Relaxed surfaces of Ba3W2O9 (R-3c)

Miller indices refer to the conventional cell with roughly a = 10.1 Å, c = 14.0 Å. A slab's termination, or an adsorbate's site, needn't be the most stable one. Unless it was free, the lattice is the bulk crystal's, which may come from another functional.

A (01-12) slab (12 Ba, 36 O and 8 W atoms), relaxed in r2SCAN:
56
Lattice="7.5145 0 0 0 10.1576 0 0 0 26.5645" pbc="T T F"
O 5.527 1.045 7.938
O 1.77 4.033 7.938
O 2.946 6.655 8.72
O 6.703 8.582 8.72
Ba 2.967 1.68 8.929
Ba 6.724 3.399 8.929
W 6.125 0.005 9.278
W 2.368 5.074 9.278
O 0.242 0.852 9.573
O 4 4.227 9.573
O 0.519 5.723 9.734
O 4.277 9.513 9.734
Ba 5.193 6.891 10.537
Ba 1.436 8.345 10.537
O 5.274 1.539 10.605
O 1.517 3.54 10.605
O 2.522 5.787 11.285
O 6.28 9.449 11.285
O 2.789 0.834 11.449
O 6.546 4.245 11.449
W 4.406 0.035 11.712
W 0.649 5.044 11.712
Ba 0.071 1.636 12.304
Ba 3.829 3.443 12.304
O 0.148 6.706 12.253
O 3.905 8.53 12.253
O 5.025 0.796 13.232
O 1.268 4.283 13.232
O 4.948 5.874 13.333
O 1.19 9.362 13.333
O 2.311 1.628 14.311
O 6.068 3.451 14.311
Ba 2.387 6.715 14.261
Ba 6.144 8.522 14.261
W 5.567 5.114 14.853
W 1.81 10.123 14.853
O 7.184 5.912 15.115
O 3.427 9.324 15.115
O 7.451 0.708 15.28
O 3.693 4.37 15.28
Ba 4.78 1.812 16.027
Ba 1.022 3.267 16.027
O 4.699 6.618 15.959
O 0.942 8.618 15.959
O 1.939 0.645 16.831
O 5.697 4.434 16.831
O 2.216 5.931 16.992
O 5.973 9.306 16.992
W 3.848 5.084 17.287
W 0.091 10.152 17.287
Ba 7.006 6.759 17.635
Ba 3.249 8.477 17.635
O 7.027 1.576 17.845
O 3.27 3.503 17.845
O 4.446 6.124 18.626
O 0.689 9.112 18.626

A (10-14) slab (24 Ba, 72 O and 16 W atoms), relaxed in r2SCAN with the first 56 atoms held:
112
Lattice="10.1576 0 0 0 12.6351 0 0 0 30.8105" pbc="T T F"
O 9.355 4.404 12.22
O 0.803 10.722 12.22
W 0 6.006 12.408
W 0 12.324 12.408
O 6.708 2.902 12.58
O 3.45 9.219 12.58
Ba 1.663 2.908 12.699
Ba 8.495 9.225 12.699
O 4.252 1.611 13.097
O 5.905 7.929 13.097
O 9.425 1.412 13.298
O 0.732 7.729 13.298
O 1.465 0.234 13.77
Ba 6.832 0.234 13.77
Ba 3.325 6.552 13.77
O 8.693 6.552 13.77
O 0.732 5.374 14.241
O 9.425 11.692 14.241
O 5.905 5.175 14.442
O 4.252 11.492 14.442
Ba 8.495 3.878 14.841
Ba 1.663 10.196 14.841
O 3.45 3.885 14.959
O 6.708 10.202 14.959
W 0 0.78 15.132
W 0 7.098 15.132
O 0.803 2.382 15.319
O 9.355 8.7 15.319
O 5.881 2.556 15.492
O 4.276 8.873 15.492
W 5.079 4.158 15.679
W 5.079 10.475 15.679
O 8.529 1.053 15.851
O 1.629 7.371 15.851
Ba 3.416 1.059 15.97
Ba 6.742 7.377 15.97
O 9.331 6.08 16.368
O 0.827 12.398 16.368
O 4.347 5.881 16.569
O 5.811 12.198 16.569
Ba 1.753 4.703 17.041
O 6.543 4.703 17.041
O 3.614 11.021 17.041
Ba 8.404 11.021 17.041
O 4.347 3.526 17.512
O 5.811 9.844 17.512
O 9.331 3.326 17.713
O 0.827 9.644 17.713
Ba 6.742 2.03 18.112
Ba 3.416 8.348 18.112
O 1.629 2.036 18.23
O 8.529 8.354 18.23
W 5.079 5.249 18.403
W 5.079 11.567 18.403
O 4.276 0.534 18.59
O 5.881 6.851 18.59
O 4.398 2.556 7.822
O 5.76 8.874 7.822
O 6.78 1.048 8.568
O 3.378 7.365 8.568
O 5.843 6.245 9.014
O 4.315 12.563 9.014
W 5.11 1.546 9.078
W 5.048 7.864 9.078
Ba 3.749 4.704 9.271
Ba 6.409 11.022 9.271
O 5.9 3.237 10.058
O 4.258 9.555 10.058
O 3.665 2.154 10.485
O 6.492 8.471 10.485
Ba 8.219 2.009 10.586
Ba 1.939 8.327 10.586
O 5.822 0.891 11.074
O 4.336 7.208 11.074
O 0.791 0.743 11.174
O 9.367 7.061 11.174
O 1.606 5.684 11.61
Ba 6.673 5.826 11.566
O 8.551 12.001 11.61
Ba 3.484 12.144 11.566
W 5.067 2.646 11.854
W 5.091 8.963 11.854
O 4.271 4.273 12.049
O 5.887 10.591 12.049
O 9.35 0.665 18.761
O 0.808 6.982 18.761
W 10.145 2.292 18.956
W 0.012 8.61 18.956
Ba 8.563 5.429 19.244
O 3.472 5.572 19.201
Ba 1.594 11.747 19.244
O 6.685 11.889 19.201
O 5.87 4.195 19.636
O 4.288 10.512 19.636
O 0.743 4.047 19.736
O 9.414 10.365 19.736
Ba 3.14 2.928 20.225
Ba 7.018 9.246 20.225
O 8.744 2.784 20.325
O 1.414 9.101 20.325
O 0.821 1.7 20.752
O 9.337 8.018 20.752
Ba 8.827 0.233 21.54
Ba 1.33 6.551 21.54
W 0.031 3.391 21.732
W 10.127 9.709 21.732
O 9.394 5.01 21.796
O 0.764 11.328 21.796
O 1.701 3.89 22.243
O 8.457 10.208 22.243
O 9.477 2.382 22.988
O 0.681 8.699 22.988

A (11-26) slab (30 Ba, 90 O and 20 W atoms), relaxed in r2SCAN with the first 72 atoms held:
140
Lattice="12.6351 0 0 4.4692 15.5837 0 0 0 29.757" pbc="T T F"
O 11.996 2.975 12.131
O 6.384 13.261 12.164
O 4.188 7.215 12.307
O 2.859 9.704 12.297
O 6.856 2.16 12.439
O 5.678 4.407 12.439
O 13.992 12.368 12.501
O 12.702 14.877 12.511
O 11.796 7.891 12.981
O 10.506 10.401 12.991
O 1.715 2.777 13.054
O 13.173 5.024 13.054
O 9.003 13.064 13.195
O 7.674 15.553 13.185
O 5.479 9.507 13.328
Ba 9.529 1.742 13.444
O 8.033 4.209 13.361
Ba 6.856 6.844 13.444
Ba 4.182 12.123 13.482
W 7.401 13.81 13.547
W 13.719 13.81 13.547
O 15.321 14.634 13.532
O 4.708 2.483 14.093
W 6.31 3.306 14.078
W 12.627 3.306 14.078
Ba 3.211 4.993 14.142
Ba 13.173 10.272 14.18
Ba 10.5 15.374 14.18
O 14.55 7.609 14.297
O 11.996 12.907 14.264
O 12.354 1.563 14.44
O 11.025 4.052 14.43
O 9.523 6.716 14.633
O 8.233 9.225 14.644
O 6.856 12.092 14.571
O 5.678 14.339 14.571
O 7.327 2.239 15.113
O 6.037 4.748 15.124
O 14.351 12.709 15.186
O 13.173 14.956 15.186
O 4.534 7.412 15.327
O 3.205 9.901 15.317
O 13.645 3.855 15.46
O 8.033 14.141 15.493
Ba 2.386 1.191 15.577
Ba 12.348 6.471 15.615
Ba 9.529 11.673 15.577
W 2.932 8.157 15.679
W 9.25 8.157 15.679
O 10.852 8.981 15.664
O 4.708 12.414 16.225
W 6.31 13.238 16.21
W 12.627 13.238 16.21
Ba 8.704 4.62 16.313
Ba 6.031 9.722 16.313
Ba 15.847 14.925 16.275
O 10.081 1.956 16.429
O 7.527 7.254 16.396
O 12.354 11.494 16.572
O 11.025 13.983 16.562
O 2.386 6.439 16.703
O 13.844 8.686 16.703
O 5.054 1.063 16.766
O 3.763 3.573 16.776
O 7.327 12.17 17.246
O 9.881 7.056 17.318
O 8.704 9.303 17.318
O 6.037 14.68 17.256
O 11.371 4.249 17.45
O 12.7 1.76 17.46
O 3.564 8.488 17.626
O 13.645 13.786 17.593
O 10.86 9.137 7.845
O 4.574 10.44 8.112
O 6.073 7.953 8.364
O 13.484 8.792 8.995
Ba 8.727 8.135 9.132
O 12.38 11.301 9.076
W 5.575 9.481 9.203
W 11.867 9.56 9.224
O 7.197 10.267 9.308
Ba 15.054 10.743 9.64
O 6.254 3.398 10.017
Ba 5.11 6.102 10.044
O 3.881 8.522 9.995
O 12.716 4.975 10.338
O 11.263 7.876 10.301
O 10.181 10.144 10.348
O 1.474 2.351 10.439
O 4.963 10.623 10.875
O 9.034 3.114 11.045
O 7.715 5.56 10.978
O 6.224 8.388 11.02
W 7.412 3.789 11.341
W 13.665 3.861 11.334
O 2.685 4.679 11.313
Ba 13.906 7.409 11.31
O 12.525 9.853 11.338
Ba 11.402 12.259 11.324
Ba 4.179 2.393 11.452
O 9.141 8.132 11.947
W 10.772 8.942 11.934
W 4.47 8.96 11.926
Ba 7.597 10.547 11.962
Ba 10.453 5.4 12.05
Ba 0.582 0.501 12.162
Ba 14.978 10.963 17.595
Ba 5.107 6.064 17.707
Ba 7.963 0.917 17.795
W 4.787 2.522 17.823
W 11.089 2.504 17.831
O 6.419 3.332 17.81
Ba 11.38 9.071 18.305
O 3.034 1.611 18.419
Ba 1.654 4.054 18.447
O 12.875 6.785 18.444
W 14.53 7.602 18.423
W 8.148 7.675 18.416
Ba 8.627 14.788 18.433
O 9.336 3.076 18.737
O 6.525 8.35 18.712
O 7.845 5.903 18.779
O 10.597 0.841 18.882
O 14.086 9.113 19.318
O 5.379 1.32 19.409
O 2.844 6.489 19.419
O 4.297 3.588 19.456
Ba 10.449 5.361 19.713
O 9.306 8.065 19.74
O 11.679 2.942 19.762
Ba 0.506 0.72 20.117
O 8.363 1.197 20.449
W 3.692 1.904 20.533
W 9.984 1.983 20.554
Ba 6.832 3.329 20.625
O 3.18 0.163 20.681
O 2.075 2.671 20.762
O 9.486 3.511 21.393
O 10.986 1.023 21.644
O 4.699 2.327 21.912

A (10-11) slab (12 Ba, 36 O and 8 W atoms), relaxed in r2SCAN:
56
Lattice="7.5145 0 0 -0.6493 7.4864 0 0 0 31.7446" pbc="T T F"
O 2.019 6.425 7.96
O 0.721 4.096 9.154
O 6.893 6.484 9.236
Ba 4.555 0.271 9.411
W 1.207 5.796 9.392
O 6.925 1.556 10.275
O 1.957 0.261 10.369
Ba 5.742 4.278 10.383
O 2.789 5.491 10.367
W 0.092 0.07 11.021
O 5.336 6.729 11.404
O 4.273 1.956 11.519
O 0.276 5.632 11.464
Ba 1.67 3.145 11.613
O 0.584 0.624 12.679
O 6.481 3.152 12.818
Ba 2.403 6.82 12.799
O 4.012 4.252 12.979
W 4.881 2.368 13.196
O 5.378 0.794 13.923
Ba 6.238 5.734 13.948
O 3.013 2.131 13.971
O 1.518 4.411 14.06
W 3.123 4.058 14.828
O 5.005 3.24 15.095
Ba 0.233 2.07 15.272
O 3.732 5.695 15.28
O 1 7.125 15.33
O 2.619 3.338 16.415
Ba 4.035 0.908 16.473
O -0.113 4.768 16.465
O 6.128 7.224 16.649
W 0.496 6.405 16.917
O 2.1 6.053 17.684
O 1.255 0.846 17.774
O 6.405 2.184 17.822
Ba 4.895 4.73 17.796
W 6.902 0.609 18.549
O -0.394 6.211 18.765
Ba 1.215 3.644 18.946
O 4.652 7.312 18.926
O 3.684 2.353 19.066
Ba 1.949 7.319 20.132
O -0.005 1.022 20.225
O 5.798 3.734 20.341
O 3.343 4.832 20.281
W 4.176 2.908 20.724
O 2.311 2.716 21.375
O 0.83 4.973 21.378
Ba 5.391 6.186 21.362
O 4.857 1.421 21.469
Ba 7.227 2.706 22.334
W 2.412 4.668 22.353
O 4.24 3.98 22.509
O 2.898 6.367 22.591
O 1.6 4.039 23.784

A (01-12) slab (18 Ba, 54 O and 12 W atoms), relaxed in r2SCAN with the first 36 atoms held:
84
Lattice="7.5145 0 0 0 10.1576 0 0 0 32.0647" pbc="T T F"
Ba 0.044 1.663 12.333
Ba 3.802 3.416 12.333
O 5.019 0.803 13.164
O 1.262 4.276 13.164
O 4.954 5.881 13.4
O 1.197 9.355 13.4
Ba 2.414 6.742 14.232
Ba 6.172 8.495 14.232
O 2.314 1.629 14.295
O 6.071 3.45 14.295
W 1.822 0 14.887
W 5.579 5.079 14.887
O 7.429 0.732 15.239
O 3.672 4.347 15.239
O 7.156 5.905 15.164
O 3.399 9.331 15.164
Ba 4.662 1.753 16.032
Ba 0.905 3.325 16.032
O 4.662 6.543 16.032
O 0.905 8.693 16.032
O 1.894 0.732 16.825
O 5.652 4.347 16.825
O 2.168 5.905 16.9
O 5.925 9.331 16.9
W 7.502 0 17.178
W 3.744 5.079 17.178
O 7.01 1.629 17.769
O 3.252 3.45 17.769
Ba 6.909 6.742 17.833
Ba 3.152 8.495 17.833
O 4.37 5.881 18.665
O 0.613 9.355 18.665
O 4.305 0.803 18.9
O 0.547 4.276 18.9
Ba 1.765 1.663 19.732
Ba 5.522 3.416 19.732
O 5.516 1.035 7.911
O 1.758 4.044 7.911
O 2.93 6.656 8.706
O 6.688 8.581 8.706
Ba 2.956 1.68 8.914
Ba 6.714 3.399 8.914
W 6.122 0.013 9.259
W 2.364 5.065 9.259
O 0.239 0.851 9.546
O 3.996 4.228 9.546
O 0.504 5.74 9.716
O 4.261 9.497 9.716
Ba 5.171 6.89 10.498
Ba 1.414 8.346 10.498
O 5.262 1.528 10.563
O 1.505 3.551 10.563
O 2.513 5.799 11.263
O 6.27 9.438 11.263
O 2.769 0.815 11.426
O 6.526 4.263 11.426
W 4.385 0.009 11.674
W 0.628 5.07 11.674
O 0.137 6.722 12.256
O 3.894 8.515 12.256
O 1.672 6.722 19.809
O 5.429 8.515 19.809
W 4.939 0.009 20.391
W 1.181 5.07 20.391
O 6.555 0.815 20.639
O 2.798 4.263 20.639
O 6.811 5.799 20.802
O 3.053 9.438 20.802
O 4.062 1.528 21.502
O 0.304 3.551 21.502
Ba 4.153 6.89 21.567
Ba 0.395 8.346 21.567
O 1.306 5.74 22.348
O 5.063 9.497 22.348
O 1.571 0.851 22.519
O 5.328 4.228 22.519
W 3.202 0.013 22.806
W 6.959 5.065 22.806
Ba 6.367 1.68 23.151
Ba 2.61 3.399 23.151
O 6.393 6.656 23.358
O 2.636 8.581 23.358
O 3.808 1.035 24.154
O 0.051 4.044 24.154
